Relaxed surfaces of MgZrO3 (R-3)

Miller indices refer to the conventional cell with roughly a = 5.4 Å, c = 14.0 Å. A slab's termination, or an adsorbate's site, needn't be the most stable one. Unless it was free, the lattice is the bulk crystal's, which may come from another functional.

A (0001) slab with F added as an adsorbate (1 F, 4 Mg, 12 O and 4 Zr atoms, net moment 1 μB), relaxed in r2SCAN with the first 11 atoms held:
21
Lattice="5.3351 0 0 -2.6676 4.6203 0 0 0 23.8211" pbc="T T F"
Mg 0 0 6.889
O 1.869 0.096 7.156
O 4.318 1.571 7.156
O 1.816 2.954 7.156
Zr 0 3.08 7.978
Zr 2.668 1.54 8.548
O 0.822 1.673 9.447
O -1.63 3.072 9.447
O 0.808 4.495 9.447
Mg 0 0 10.389
Mg 0 3.08 10.932
O 1.893 3.211 11.833
O 1.623 0.02 11.854
O 4.528 1.366 11.855
Zr 2.693 1.583 12.72
Zr -2.557 4.599 13.354
O 0.774 4.536 13.935
O 3.551 2.918 14.119
O 1.043 1.498 14.152
Mg 0.026 2.983 14.904
F 0.847 4.133 16.118

A (0001) slab with F added as an adsorbate (1 F, 4 Mg, 12 O and 4 Zr atoms, net moment 1 μB), relaxed in r2SCAN with the first 11 atoms held:
21
Lattice="5.3351 0 0 -2.6676 4.6203 0 0 0 23.8211" pbc="T T F"
Mg 0 0 6.889
O 1.869 0.096 7.156
O 4.318 1.571 7.156
O 1.816 2.954 7.156
Zr 0 3.08 7.978
Zr 2.668 1.54 8.548
O 0.822 1.673 9.447
O -1.63 3.072 9.447
O 0.808 4.495 9.447
Mg 0 0 10.389
Mg 0 3.08 10.932
O -0.78 1.372 11.803
O 1.845 3.23 11.822
O -1.105 4.583 11.887
Zr 2.704 1.529 12.562
Zr 2.635 4.568 13.432
O 0.789 1.853 13.916
O 3.442 0.132 14.038
O 3.366 2.798 14.005
Mg -0.31 3.364 14.765
F 1.052 0.122 15.406

A (0001) slab (4 Mg, 12 O and 4 Zr atoms), relaxed in r2SCAN with the first 11 atoms held:
20
Lattice="5.3351 0 0 -2.6676 4.6203 0 0 0 23.8211" pbc="T T F"
Mg 0 0 6.889
O 1.869 0.096 7.156
O 4.318 1.571 7.156
O 1.816 2.954 7.156
Zr 0 3.08 7.978
Zr 2.668 1.54 8.548
O 0.822 1.673 9.447
O -1.63 3.072 9.447
O 0.808 4.495 9.447
Mg 0 0 10.389
Mg 0 3.08 10.932
O 1.629 0.008 11.875
O 4.511 1.409 11.874
O 1.858 3.206 11.875
Zr 2.666 1.541 12.773
Zr 5.334 0.001 13.345
O 3.517 0.128 14.166
O 1.015 1.511 14.165
O 3.463 2.985 14.167
Mg -0.002 3.081 14.431
